Relaxed point defects in Al2MgSiP4 (Pmn21)

Each is one defect in a periodic cell, named by the atoms that it adds and removes. Nearby atoms may have rearranged, and its site needn't be the most stable one. Unless it was free, the lattice is the bulk crystal's, which may come from another functional.

One P vacancy (Al16Mg8P31Si8, charge +3), relaxed in r2SCAN:
63
Lattice="7.8664 6.643 -6.3549 7.8664 -6.643 -6.3549 -7.8664 6.643 -6.3549" pbc="T T T"
P 7.866 5.648 -16.543
Al 5.904 4.478 -15.875
Al 9.83 4.48 -15.875
P 7.867 1.359 -13.639
P 2.149 4.396 -13.499
P 5.76 4.428 -13.515
P 9.974 4.428 -13.514
P 2.116 11.093 -13.524
P 3.935 7.627 -13.364
P 3.943 0.978 -13.344
P 11.79 0.975 -13.344
Al 1.998 8.877 -12.767
Al 1.987 2.174 -12.737
Al 5.845 2.226 -12.683
Al 9.889 2.226 -12.683
Si 3.948 5.467 -12.735
Mg 7.867 5.587 -12.736
P 3.942 -1.331 -10.464
P 11.792 -1.331 -10.463
P 3.979 5.391 -10.475
P -1.799 2.139 -10.364
P 1.797 2.142 -10.364
P -1.868 8.86 -10.373
P 1.869 8.862 -10.372
P 6.038 2.24 -10.325
P 9.693 2.238 -10.325
P 7.867 -0.968 -10.174
P 7.869 5.684 -10.211
Mg 3.963 1.001 -9.563
Mg 11.767 1 -9.56
Si 7.865 1.214 -9.55
Al 5.91 -2.22 -9.532
Al 9.823 -2.22 -9.533
Si 0 1.137 -9.471
Al 5.962 4.469 -9.539
Al 9.773 4.467 -9.538
Mg -3.96 7.714 -9.489
Mg 3.96 7.713 -9.489
Al -2.454 4.081 -9.388
Al 2.453 4.083 -9.39
Si 0 8.41 -9.416
P 7.866 -5.338 -7.283
P 7.866 1.368 -7.294
P 0.001 1.312 -7.25
P 5.75 4.451 -7.17
P 5.719 -2.247 -7.143
P -2.117 4.416 -7.135
P 2.118 4.415 -7.137
P 3.931 0.986 -7.011
Mg 7.867 -1.067 -6.944
Al 5.879 -4.469 -6.383
Si 3.92 -1.175 -6.381
Al 5.869 2.234 -6.413
Mg 0.001 5.581 -6.394
Mg 7.866 5.595 -6.38
Al -1.985 2.176 -6.318
Al 1.986 2.177 -6.317
Si -3.948 5.472 -6.347
Si 3.947 5.471 -6.346
P 3.889 -1.251 -4.122
P -1.818 2.214 -3.961
P 1.817 2.212 -3.959
Si -0.001 1.179 -3.172

One P vacancy (Al16Mg8P31Si8, charge -3), relaxed in r2SCAN:
63
Lattice="7.8664 6.643 -6.3549 7.8664 -6.643 -6.3549 -7.8664 6.643 -6.3549" pbc="T T T"
P 7.85 5.575 -16.413
Al 5.982 4.356 -15.92
Al 9.71 4.351 -15.931
Mg 4.294 7.722 -15.927
P 7.832 1.327 -13.611
P 5.726 4.39 -13.512
P 9.969 4.391 -13.522
P 2.08 4.457 -13.541
P 2.061 11.066 -13.515
P 3.974 7.618 -13.366
P 3.837 0.999 -13.285
P 11.824 1.009 -13.293
Mg 7.846 5.73 -12.958
Al 5.822 2.194 -12.662
Al 9.838 2.202 -12.666
Si 3.917 5.442 -12.72
Mg -0.004 5.581 -12.666
Al 2 8.825 -12.724
Al 1.812 2.261 -12.621
Mg -0.02 12.206 -12.535
P 3.863 -1.328 -10.451
P 3.873 5.236 -10.456
P 11.843 -1.296 -10.437
P -1.315 2.26 -10.396
P 5.936 2.138 -10.273
P 9.73 2.149 -10.278
Si 1.101 2.169 -10.27
P 7.835 5.642 -10.288
P -1.934 8.775 -10.34
P 1.85 8.759 -10.338
P 7.843 -1.003 -10.213
P -0.024 5.742 -10.133
Mg 3.486 1.039 -9.559
Al -1.894 4.392 -9.559
Al 5.904 4.404 -9.552
Al 5.868 -2.192 -9.538
Al 9.828 -2.183 -9.544
Si 7.835 1.147 -9.527
Al 1.821 4.365 -9.527
Al 9.761 4.41 -9.549
Mg -3.994 7.615 -9.481
Mg 3.92 7.595 -9.5
Si -0.047 7.872 -9.53
P 7.826 -5.413 -7.33
P 7.846 1.295 -7.27
P -0.011 1.428 -7.345
P 5.747 -2.173 -7.167
P -2.16 4.405 -7.159
P 5.759 4.428 -7.157
P 2.129 4.424 -7.129
P 3.855 0.979 -7.002
Si 3.898 -1.186 -6.358
Al 5.824 2.185 -6.369
Si -3.974 5.458 -6.35
Mg -0.02 5.561 -6.428
Al 5.954 -4.383 -6.333
Al -1.892 2.177 -6.305
Al 1.861 2.19 -6.296
Si 3.938 5.468 -6.334
P 3.923 -1.388 -4.096
P -1.883 2.209 -3.924
P 1.817 2.213 -3.92
Si -0.04 1.15 -3.203

One P vacancy (Al16Mg8P31Si8, charge +1), relaxed in r2SCAN:
63
Lattice="7.8664 6.643 -6.3549 7.8664 -6.643 -6.3549 -7.8664 6.643 -6.3549" pbc="T T T"
P 7.958 5.805 -16.49
Al 9.809 4.437 -15.888
Al 5.99 4.522 -15.876
Mg 3.997 7.701 -15.918
Al 2.069 2.203 -13.708
P 7.892 1.301 -13.632
P 5.747 4.424 -13.509
P 9.974 4.405 -13.511
P 2.075 4.505 -13.532
P 2.087 11.057 -13.518
P 4.001 0.965 -13.382
P 3.939 7.595 -13.36
P 11.831 0.982 -13.34
Mg 7.87 5.599 -12.774
Al 5.918 2.219 -12.706
Al 9.871 2.192 -12.695
Si 3.932 5.442 -12.7
Al 1.989 8.828 -12.72
Mg 0.017 12.214 -12.655
P 11.82 -1.329 -10.451
P 3.895 -1.242 -10.458
P 3.832 5.187 -10.443
P -1.689 2.229 -10.298
P 5.994 2.204 -10.324
P 9.677 2.201 -10.319
P 1.851 8.846 -10.339
P -1.739 8.911 -10.343
P 7.816 -0.973 -10.224
P -0.028 5.615 -10.167
P 7.826 5.646 -10.231
Mg -3.814 7.676 -9.606
Al 5.874 -2.188 -9.533
Al 9.778 -2.095 -9.55
Mg 3.794 1.12 -9.548
Si 7.836 1.169 -9.533
Si 0.275 1.406 -9.457
Al -1.995 4.427 -9.521
Al 5.898 4.426 -9.529
Al 9.773 4.435 -9.54
Mg 3.901 7.609 -9.534
Si 0.043 7.814 -9.527
Al 1.848 4.31 -9.448
P 7.825 -5.389 -7.298
P 7.863 1.291 -7.284
P 5.733 -2.212 -7.16
P 0.035 1.356 -7.188
P -2.154 4.413 -7.146
P 2.119 4.393 -7.085
P 5.77 4.437 -7.149
P 3.911 0.997 -6.985
Si 3.91 -1.187 -6.365
Al 5.896 2.213 -6.366
Si -3.971 5.448 -6.363
Mg -0.031 5.578 -6.408
Al 5.901 -4.409 -6.309
Mg 7.811 -1.053 -6.35
Al -2.001 2.198 -6.34
Si 3.958 5.467 -6.343
Al 2.005 2.198 -6.215
P 3.899 -1.317 -4.113
P -1.894 2.215 -3.973
P 1.793 2.221 -3.786
Si -0.105 1.138 -3.182

One P vacancy (Al16Mg8P31Si8, charge -1), loosely relaxed in r2SCAN:
63
Lattice="7.8664 6.643 -6.3549 7.8664 -6.643 -6.3549 -7.8664 6.643 -6.3549" pbc="T T T"
P 7.83 5.555 -16.51
Al 5.889 4.352 -15.922
Al 9.78 4.382 -15.899
P 7.853 1.296 -13.646
P 2.145 4.561 -13.569
P 5.762 4.411 -13.538
P 9.972 4.404 -13.507
P 2.109 11.083 -13.495
P 3.962 7.685 -13.42
P 11.816 0.972 -13.332
P 3.842 1.053 -13.257
Si 3.987 5.537 -12.76
Al 5.856 2.198 -12.686
Al 9.844 2.188 -12.706
Mg 7.862 5.572 -12.696
Al 1.982 8.843 -12.738
Mg 0.014 12.282 -12.691
Al 2.005 2.514 -12.412
P 11.797 -1.316 -10.528
P 3.989 5.406 -10.511
P 3.877 -1.245 -10.418
P -1.852 8.761 -10.351
P 1.825 8.812 -10.357
P -1.562 2.168 -10.288
P 5.915 2.191 -10.303
P 9.654 2.215 -10.327
P 7.841 -0.972 -10.245
P 0.03 5.599 -10.222
P 7.884 5.702 -10.141
Al 2.016 4.209 -9.953
Al 9.812 -2.155 -9.566
Mg 11.915 1.077 -9.637
Mg 3.4 1.172 -9.65
Si 7.801 1.179 -9.554
Al 5.931 4.438 -9.553
Si 0.012 7.769 -9.553
Al 5.888 -2.156 -9.52
Al -1.906 4.382 -9.542
Al 9.816 4.441 -9.518
Mg -3.973 7.672 -9.47
Mg 3.941 7.718 -9.517
Si 0.327 1.047 -9.424
P 2.142 4.32 -7.378
P 7.84 1.321 -7.303
P 7.956 -5.239 -7.17
P -0.033 1.28 -7.183
P 5.784 4.433 -7.167
P 5.738 -2.223 -7.142
P 3.88 0.976 -7.073
P -2.132 4.466 -7.149
Mg 0.063 5.537 -6.474
Si 3.916 -1.175 -6.362
Mg 7.847 -1.033 -6.401
Al 5.835 2.189 -6.389
Si 3.912 5.408 -6.439
Al 5.926 -4.438 -6.287
Al -1.987 2.241 -6.318
Al 1.954 2.19 -6.333
Si -3.956 5.504 -6.319
P 3.954 -1.34 -4.096
P 1.834 2.248 -3.953
P -1.818 2.254 -3.928
Si 0.027 1.234 -3.098

One P vacancy (Al16Mg8P31Si8, charge +2, atomic moments summing to 0.4 μB), relaxed in r2SCAN:
63
Lattice="7.8664 6.643 -6.3549 7.8664 -6.643 -6.3549 -7.8664 6.643 -6.3549" pbc="T T T"
P 7.866 5.664 -16.547
Al 5.92 4.457 -15.888
Al 9.812 4.457 -15.888
P 7.866 1.31 -13.649
P 2.146 4.41 -13.491
P 5.762 4.425 -13.52
P 9.97 4.426 -13.52
P 2.125 11.078 -13.515
P 3.944 0.989 -13.359
P 11.789 0.989 -13.359
P 3.941 7.628 -13.379
Al 1.989 2.181 -12.74
Al 5.883 2.211 -12.71
Al 9.851 2.212 -12.71
Si 3.959 5.472 -12.733
Mg 7.866 5.583 -12.737
Al 2.01 8.864 -12.713
P 3.934 -1.319 -10.461
P 11.798 -1.318 -10.461
P 3.986 5.396 -10.471
P -1.797 2.169 -10.362
P 1.799 2.167 -10.362
P 6.044 2.239 -10.339
P 9.689 2.238 -10.339
P -1.835 8.885 -10.35
P 1.836 8.885 -10.35
P 7.867 5.686 -10.204
P 7.866 -0.963 -10.144
Mg 3.966 1.021 -9.568
Mg 11.768 1.022 -9.569
Al 5.906 -2.206 -9.527
Al 9.826 -2.206 -9.527
Si 0.001 1.151 -9.482
Si 7.867 1.221 -9.536
Al 5.959 4.457 -9.528
Al 9.774 4.457 -9.528
Mg -3.925 7.744 -9.525
Mg 3.925 7.744 -9.525
Si 0 7.954 -9.531
Al -2.401 4.143 -9.395
Al 2.402 4.142 -9.395
P 7.866 -5.343 -7.283
P 0 1.312 -7.255
P 7.866 1.391 -7.282
P 5.742 4.435 -7.16
P 5.721 -2.233 -7.136
P -2.113 4.426 -7.123
P 2.113 4.426 -7.123
P 3.925 0.984 -7.023
Mg 7.867 -1.035 -6.861
Al 5.877 -4.462 -6.385
Si 3.908 -1.172 -6.378
Al 5.856 2.221 -6.358
Mg 0 5.611 -6.357
Mg 7.867 5.579 -6.381
Al -1.986 2.181 -6.325
Al 1.986 2.182 -6.325
Si -3.949 5.486 -6.347
Si 3.95 5.486 -6.348
P 3.88 -1.247 -4.116
P -1.819 2.224 -3.961
P 1.819 2.224 -3.961
Si 0 1.187 -3.175

One P vacancy (Al16Mg8P31Si8, charge -2, atomic moments summing to 0.4 μB), loosely relaxed in r2SCAN:
63
Lattice="7.8664 6.643 -6.3549 7.8664 -6.643 -6.3549 -7.8664 6.643 -6.3549" pbc="T T T"
P 7.884 5.655 -16.434
Al 5.994 4.416 -15.911
Al 9.729 4.376 -15.933
Mg 4.191 7.727 -15.934
P 7.837 1.318 -13.626
P 2.073 4.355 -13.46
P 5.723 4.404 -13.503
P 9.974 4.395 -13.528
P 2.076 11.063 -13.53
P 3.967 7.592 -13.368
P 3.845 0.999 -13.265
P 11.814 1.006 -13.336
Mg 7.862 5.717 -12.983
Al 5.846 2.202 -12.676
Al 9.839 2.199 -12.687
Si 3.896 5.415 -12.694
Mg -0.006 5.579 -12.701
Al 2.008 8.828 -12.727
Mg -0.016 12.184 -12.562
Al 1.806 2.141 -12.467
P 3.885 -1.329 -10.459
P 11.827 -1.301 -10.412
P -1.459 2.292 -10.396
P 3.83 5.173 -10.435
P 5.987 2.164 -10.29
P 9.721 2.168 -10.299
P 7.824 5.654 -10.314
P -1.896 8.823 -10.334
P 1.843 8.786 -10.342
P 7.866 -1.014 -10.196
P -0.038 5.725 -10.166
Si 0.836 2.056 -9.89
Al 5.888 -2.218 -9.559
Mg 3.663 1.058 -9.629
Al -1.947 4.445 -9.578
Al 9.757 4.427 -9.566
Al 9.825 -2.224 -9.492
Si 7.855 1.14 -9.523
Al 1.761 4.344 -9.451
Al 5.9 4.418 -9.543
Mg 3.921 7.577 -9.549
Mg -3.977 7.665 -9.47
Si -0.034 7.858 -9.541
P 0.095 1.448 -7.47
P 7.818 -5.416 -7.298
P 7.859 1.295 -7.271
P 5.744 -2.184 -7.187
P -2.153 4.421 -7.18
P 5.754 4.43 -7.151
P 3.885 0.992 -7.054
P 2.135 4.454 -7.093
Al 5.917 -4.395 -6.359
Si 3.902 -1.174 -6.385
Al -1.882 2.181 -6.408
Al 5.844 2.193 -6.367
Si -3.967 5.454 -6.354
Mg -0.021 5.574 -6.405
Al 1.943 2.221 -6.307
Si 3.948 5.488 -6.312
P 3.895 -1.325 -4.12
P -1.845 2.183 -3.997
P 1.812 2.199 -3.939
Si -0.024 1.142 -3.187

One Mg vacancy (Al16Mg7P32Si8, charge -2), relaxed in r2SCAN:
63
Lattice="7.8664 6.643 -6.3549 7.8664 -6.643 -6.3549 -7.8664 6.643 -6.3549" pbc="T T T"
P 7.868 5.667 -16.548
Al 5.92 4.422 -15.896
Al 9.817 4.422 -15.896
P 7.868 1.317 -13.641
P 5.763 4.427 -13.517
P 9.974 4.426 -13.518
P 2.008 4.509 -13.461
P 2.116 11.043 -13.506
P 3.921 0.98 -13.369
P 11.815 0.981 -13.369
P 3.936 7.605 -13.363
Al 5.879 2.201 -12.717
Al 9.857 2.202 -12.717
Al 1.984 2.287 -12.743
Si 3.89 5.42 -12.747
Mg 7.869 5.589 -12.737
Al 1.935 8.788 -12.739
P 3.945 -1.32 -10.456
P 11.791 -1.32 -10.456
P 3.931 5.323 -10.477
P -1.822 2.226 -10.347
P 1.826 2.225 -10.347
P 6.052 2.211 -10.338
P 9.683 2.211 -10.337
P 0.002 5.673 -10.31
P -1.805 8.847 -10.347
P 1.808 8.847 -10.346
P 7.869 -0.972 -10.224
P 7.868 5.663 -10.185
Mg 3.931 1.054 -9.555
Mg 11.805 1.054 -9.555
Si 0.002 1.195 -9.552
Al -1.891 4.479 -9.577
Al 1.895 4.479 -9.577
Mg 3.931 7.693 -9.572
Al 5.941 -2.185 -9.46
Al 9.796 -2.185 -9.461
Si 7.868 1.175 -9.487
Al 5.909 4.43 -9.533
Al 9.827 4.431 -9.533
Si 0.002 7.757 -9.547
P 7.868 -5.334 -7.28
P 7.868 1.179 -7.268
P 0.001 1.315 -7.288
P -2.116 4.423 -7.18
P 2.121 4.423 -7.181
P 5.754 4.4 -7.151
P 5.863 -2.133 -7.106
P 3.934 0.962 -7.008
Al 5.886 -4.356 -6.388
Si 3.98 -1.223 -6.393
Al 5.936 2.145 -6.385
Al -1.997 2.207 -6.36
Al 1.999 2.207 -6.36
Si -3.93 5.457 -6.36
Si 3.934 5.458 -6.36
Mg 0.002 5.588 -6.406
Mg 7.869 5.581 -6.394
P 3.939 -1.32 -4.123
P -1.817 2.234 -3.976
P 1.821 2.234 -3.976
Mg 3.94 1.049 -3.217
Si 0.002 1.187 -3.179

One Mg vacancy (Al16Mg7P32Si8, charge -1, atomic moments summing to 0.5 μB), relaxed in r2SCAN:
63
Lattice="7.8664 6.643 -6.3549 7.8664 -6.643 -6.3549 -7.8664 6.643 -6.3549" pbc="T T T"
P 7.868 5.672 -16.539
Al 5.926 4.424 -15.89
Al 9.81 4.424 -15.89
P 7.868 1.316 -13.638
P 5.764 4.41 -13.513
P 9.972 4.409 -13.513
P 2.003 4.549 -13.467
P 2.092 11.019 -13.515
P 3.887 0.982 -13.365
P 11.849 0.981 -13.365
P 3.971 7.594 -13.372
Al 5.866 2.182 -12.726
Al 9.87 2.182 -12.726
Al 1.959 2.306 -12.73
Si 3.908 5.416 -12.74
Mg 7.868 5.587 -12.739
Al 2.022 8.768 -12.691
P 3.932 -1.326 -10.458
P 11.804 -1.325 -10.459
P 3.935 5.32 -10.476
P -1.819 2.236 -10.344
P 1.822 2.236 -10.343
P 6.041 2.203 -10.34
P 9.695 2.203 -10.34
P 0.002 5.673 -10.321
P -1.808 8.839 -10.324
P 1.811 8.838 -10.324
P 7.868 -1.004 -10.224
P 7.868 5.671 -10.186
Mg 3.914 1.048 -9.566
Mg 11.823 1.048 -9.565
Si 7.869 1.146 -9.58
Al -1.894 4.484 -9.574
Al 1.898 4.485 -9.574
Mg 3.942 7.686 -9.562
Al 5.92 -2.19 -9.467
Al 9.816 -2.189 -9.469
Si 0.002 1.203 -9.547
Al 5.918 4.432 -9.545
Al 9.819 4.432 -9.545
Si 0.002 7.746 -9.539
P 7.867 -5.329 -7.278
P 0.002 1.316 -7.285
P 7.868 1.289 -7.318
P -2.127 4.437 -7.179
P 2.131 4.436 -7.179
P 5.78 4.375 -7.16
P 5.868 -2.093 -7.111
P 3.899 0.95 -7.018
Al 5.909 -4.336 -6.377
Si 3.963 -1.228 -6.386
Al -1.981 2.221 -6.357
Al 1.986 2.221 -6.356
Si -3.953 5.446 -6.357
Si 3.957 5.446 -6.358
Mg 0.002 5.589 -6.418
Mg 7.869 5.591 -6.377
Al 5.848 2.124 -6.336
P 3.935 -1.323 -4.121
P -1.819 2.236 -3.974
P 1.823 2.235 -3.974
Mg 3.928 1.043 -3.207
Si 0.002 1.195 -3.177

One Al vacancy (Al15Mg8P32Si8, charge -3), relaxed in r2SCAN:
63
Lattice="7.8664 6.643 -6.3549 7.8664 -6.643 -6.3549 -7.8664 6.643 -6.3549" pbc="T T T"
P 7.872 5.703 -16.543
Al 5.944 4.444 -15.882
Al 9.814 4.46 -15.915
P 7.879 1.32 -13.64
P 2.156 4.284 -13.485
P 5.757 4.403 -13.506
P 9.991 4.43 -13.522
P 2.153 11.091 -13.502
P 11.787 0.97 -13.367
P 3.943 7.63 -13.354
P 3.892 0.973 -13.284
Si 3.869 5.427 -12.773
Mg 0.113 5.496 -12.766
Mg 0.072 12.415 -12.766
Al 5.822 2.134 -12.743
Al 9.86 2.205 -12.714
Mg 7.855 5.556 -12.716
Al 1.995 8.86 -12.731
P 3.952 -1.322 -10.48
P 11.807 -1.32 -10.453
P 3.919 5.319 -10.483
P 1.752 2.224 -10.45
P -1.836 2.196 -10.346
P 6.036 2.213 -10.34
P 9.677 2.221 -10.33
P -1.854 8.852 -10.334
P 1.807 8.862 -10.342
P 7.874 -0.985 -10.187
P 0.014 5.664 -10.195
P 7.861 5.669 -10.176
Mg 3.822 1.095 -9.682
Al 1.943 4.338 -9.555
Al -1.938 4.424 -9.558
Mg 3.924 7.672 -9.567
Al 5.914 -2.206 -9.514
Mg 11.797 1.047 -9.541
Si 0.053 1.246 -9.509
Si 7.847 1.176 -9.529
Al 5.911 4.44 -9.541
Al 9.813 4.455 -9.52
Si -0.017 7.818 -9.542
Al 9.835 -2.217 -9.439
Mg -3.986 7.725 -9.416
P 7.942 -5.188 -7.286
P 7.865 1.281 -7.269
P -0.009 1.265 -7.244
P -2.062 4.379 -7.177
P 2.13 4.424 -7.161
P 5.759 -2.218 -7.132
P 3.929 0.991 -7.062
P 5.805 4.459 -7.146
Al 5.929 -4.488 -6.405
Si 3.945 -1.156 -6.363
Al -1.978 2.188 -6.352
Al 5.875 2.214 -6.368
Si -3.844 5.507 -6.401
Si 3.947 5.453 -6.354
Mg 0.015 5.588 -6.387
Al 1.974 2.2 -6.35
P 3.932 -1.273 -4.101
P -1.848 2.224 -3.987
P 1.783 2.214 -3.983
Si -0.053 1.196 -3.103

One Al vacancy (Al15Mg8P32Si8, charge -2, atomic moments summing to 0.5 μB), relaxed in r2SCAN:
63
Lattice="7.8664 6.643 -6.3549 7.8664 -6.643 -6.3549 -7.8664 6.643 -6.3549" pbc="T T T"
P 7.869 5.704 -16.545
Al 5.947 4.443 -15.891
Al 9.812 4.465 -15.912
P 7.909 1.301 -13.629
P 2.073 4.44 -13.546
P 5.763 4.371 -13.507
P 9.972 4.436 -13.52
P 2.139 11.09 -13.5
P 11.809 0.97 -13.366
P 3.912 7.577 -13.368
P 3.934 0.986 -13.324
Mg 0.092 12.441 -12.758
Al 5.864 2.11 -12.729
Al 9.879 2.208 -12.711
Si 3.924 5.391 -12.715
Mg 7.849 5.572 -12.711
Al 1.986 8.855 -12.718
P 3.944 -1.306 -10.477
P 11.811 -1.32 -10.457
P 1.764 2.236 -10.454
P 3.925 5.3 -10.451
P -1.828 2.204 -10.349
P 6.048 2.203 -10.333
P 9.687 2.221 -10.327
P -1.833 8.855 -10.334
P 1.814 8.864 -10.334
P 7.867 -0.991 -10.186
P 0.005 5.656 -10.158
P 7.858 5.684 -10.167
Mg 3.832 1.103 -9.662
Al 9.824 -2.256 -9.554
Mg 11.806 1.049 -9.558
Mg 3.922 7.671 -9.56
Al 5.901 -2.211 -9.528
Si 0.054 1.248 -9.523
Si 7.863 1.173 -9.525
Al 1.938 4.337 -9.528
Al -1.959 4.424 -9.545
Al 5.931 4.429 -9.529
Al 9.807 4.455 -9.518
Mg -3.95 7.705 -9.451
Si -0.006 7.818 -9.53
P 7.997 -5.128 -7.289
P -0.007 1.277 -7.259
P 7.868 1.271 -7.263
P 5.721 -2.228 -7.151
P -2.114 4.362 -7.167
P 3.939 0.995 -7.061
P 2.134 4.425 -7.144
P 5.827 4.474 -7.139
Al 5.941 -4.479 -6.403
Si 3.923 -1.155 -6.365
Al -1.992 2.156 -6.357
Al 1.984 2.194 -6.367
Al 5.885 2.221 -6.364
Si -3.876 5.517 -6.39
Si 3.959 5.454 -6.358
Mg -0.006 5.563 -6.396
Mg 7.844 -1.121 -6.339
P 3.922 -1.287 -4.107
P -1.854 2.216 -3.996
P 1.802 2.174 -4.001
Si -0.051 1.212 -3.111

One Si vacancy (Al16Mg8P32Si7, charge -4), relaxed in r2SCAN:
63
Lattice="7.8664 6.643 -6.3549 7.8664 -6.643 -6.3549 -7.8664 6.643 -6.3549" pbc="T T T"
P 7.869 5.663 -16.413
Mg 4.071 7.751 -15.958
Al 6.046 4.394 -15.942
Al 9.692 4.394 -15.942
P 7.869 1.303 -13.641
P 5.759 4.411 -13.53
P 9.979 4.411 -13.53
P 2.122 4.462 -13.523
P 2.079 11.081 -13.508
P 3.933 0.965 -13.361
P 11.804 0.965 -13.361
P 3.991 7.637 -13.367
Mg 7.869 5.747 -12.884
Al 5.872 2.203 -12.705
Al 9.867 2.203 -12.705
Si 3.957 5.477 -12.717
Mg 0.002 5.569 -12.676
Al 2.02 8.832 -12.723
Al 2.018 2.257 -12.602
Mg 0.003 12.283 -12.525
P 3.882 -1.32 -10.455
P 11.856 -1.32 -10.455
P 3.976 5.379 -10.456
P -1.746 2.189 -10.353
P 1.752 2.19 -10.353
P 6.035 2.197 -10.317
P 9.704 2.195 -10.317
P -1.847 8.777 -10.348
P 1.852 8.777 -10.348
P 7.869 -0.974 -10.221
P 7.869 5.682 -10.234
P 0.002 5.615 -10.138
Mg 3.801 1.108 -9.603
Al -2 4.311 -9.605
Al 2.005 4.312 -9.606
Si 0.003 7.776 -9.56
Al 5.889 -2.167 -9.535
Al 9.849 -2.167 -9.536
Si 7.869 1.178 -9.541
Al 5.944 4.45 -9.544
Al 9.794 4.449 -9.545
Mg 3.963 7.698 -9.533
P 0.002 1.402 -7.369
P 7.869 1.294 -7.278
P 7.869 -5.303 -7.243
P 5.749 -2.181 -7.167
P -2.138 4.398 -7.179
P 2.142 4.397 -7.18
P 5.792 4.439 -7.152
P 3.88 0.995 -7.013
Mg 0.002 5.539 -6.451
Si 3.914 -1.165 -6.362
Al 5.851 2.189 -6.369
Si -3.931 5.444 -6.357
Si 3.935 5.444 -6.357
Al -1.852 2.18 -6.315
Al 1.857 2.18 -6.315
Al 5.853 -4.386 -6.247
P 3.896 -1.264 -4.102
P -1.821 2.253 -3.925
P 1.826 2.253 -3.924
Mg 3.909 1.055 -3.178
Si 0.002 1.194 -3.128

One Si vacancy (Al16Mg8P32Si7, charge -3, atomic moments summing to 0.5 μB), relaxed in r2SCAN:
63
Lattice="7.8664 6.643 -6.3549 7.8664 -6.643 -6.3549 -7.8664 6.643 -6.3549" pbc="T T T"
P 7.869 5.617 -16.423
Al 6.03 4.372 -15.935
Al 9.708 4.372 -15.936
Mg 4.205 7.734 -15.948
P 7.869 1.312 -13.631
P 5.755 4.406 -13.526
P 9.984 4.406 -13.527
P 2.111 4.478 -13.532
P 2.084 11.076 -13.512
P 4 7.637 -13.37
P 3.908 0.989 -13.323
P 11.829 0.99 -13.323
Mg 7.869 5.743 -12.92
Al 5.872 2.207 -12.69
Al 9.866 2.208 -12.69
Al 1.951 2.272 -12.662
Si 3.956 5.471 -12.724
Mg 0.002 5.598 -12.686
Al 2.024 8.831 -12.727
Mg 0.003 12.236 -12.535
P 3.874 -1.311 -10.452
P 11.864 -1.311 -10.452
P 3.95 5.314 -10.461
P -1.514 2.243 -10.382
P 1.52 2.243 -10.382
P 6.003 2.179 -10.303
P 9.734 2.179 -10.303
P 7.869 5.67 -10.261
P -1.869 8.771 -10.348
P 1.874 8.77 -10.346
P 7.869 -0.984 -10.217
P 0.003 5.681 -10.146
Mg 3.667 1.091 -9.593
Al -1.931 4.372 -9.574
Al 1.937 4.372 -9.576
Al 5.888 -2.169 -9.543
Al 9.85 -2.169 -9.544
Si 7.869 1.167 -9.538
Al 5.948 4.434 -9.546
Al 9.79 4.434 -9.546
Mg 3.963 7.655 -9.513
Si 0.002 7.828 -9.548
P 7.868 -5.351 -7.277
P 7.869 1.308 -7.282
P 0.002 1.421 -7.341
P 5.76 -2.165 -7.176
P -2.14 4.411 -7.166
P 2.144 4.411 -7.167
P 5.788 4.434 -7.157
P 3.871 0.995 -7.015
Si 3.916 -1.171 -6.368
Al 5.847 2.188 -6.373
Si -3.945 5.456 -6.351
Si 3.95 5.456 -6.352
Mg 0.002 5.551 -6.437
Al 5.92 -4.372 -6.306
Al -1.862 2.188 -6.301
Al 1.866 2.189 -6.3
P 3.922 -1.329 -4.105
P -1.834 2.239 -3.918
P 1.839 2.238 -3.918
Mg 3.909 1.012 -3.158
Si 0.002 1.178 -3.163

One interstitial P atom (Al16Mg8P33Si8, charge +1), relaxed in r2SCAN:
65
Lattice="7.8664 6.643 -6.3549 7.8664 -6.643 -6.3549 -7.8664 6.643 -6.3549" pbc="T T T"
P 7.877 5.67 -16.575
Al 5.961 4.434 -15.889
Al 9.807 4.466 -15.9
Mg 3.957 7.694 -15.882
P 7.889 1.236 -13.622
P 5.828 4.4 -13.52
P 9.914 4.45 -13.525
P 2.194 10.972 -13.467
P 3.935 0.983 -13.377
P 11.814 1 -13.342
P 2.2 4.436 -13.295
P 4.006 7.586 -13.348
Al 5.891 2.186 -12.76
Al 9.867 2.227 -12.759
Mg 7.865 5.596 -12.659
Al 2.021 8.674 -12.651
Al 1.995 2.134 -12.607
Si 4.088 5.453 -12.623
P 1.089 5.992 -12.154
P 3.935 -1.308 -10.489
P 11.803 -1.316 -10.38
P 9.749 2.233 -10.396
P 6.016 2.257 -10.401
P 4.024 5.343 -10.376
P -1.784 2.182 -10.304
P 1.857 2.191 -10.256
P -1.768 8.823 -10.308
P 1.862 8.873 -10.3
P 0.166 5.587 -10.18
P 7.921 5.652 -10.124
P 7.833 -0.937 -10
Si 7.874 1.353 -9.632
Al -1.925 4.406 -9.596
Al 5.822 -2.288 -9.544
Mg 3.972 1.026 -9.544
Si 0.032 1.155 -9.487
Al 9.857 4.416 -9.472
Mg 3.974 7.706 -9.525
Si 0.074 7.81 -9.516
Al 9.811 -2.17 -9.422
Al 2.092 4.385 -9.416
Al 5.983 4.43 -9.449
P 7.837 2.008 -7.517
Mg 7.214 -0.471 -7.449
P 7.893 -5.351 -7.235
P 5.613 -2.305 -7.174
P 0.045 1.297 -7.239
P -2.047 4.45 -7.188
P 2.111 4.428 -7.055
P 5.701 4.467 -7.077
P 3.946 0.957 -6.995
Al -1.939 2.217 -6.371
Si -3.895 5.458 -6.388
Mg 7.924 5.518 -6.418
Al 5.911 -4.486 -6.309
Si 3.866 -1.207 -6.348
Al 2.014 2.206 -6.288
Al 5.818 2.265 -6.305
Si 3.901 5.509 -6.281
Mg 0.009 5.56 -6.253
P 3.952 -1.313 -4.1
P -1.773 2.181 -3.989
P 1.847 2.255 -3.894
Mg 3.959 1.045 -3.199
Si 0.042 1.171 -3.13
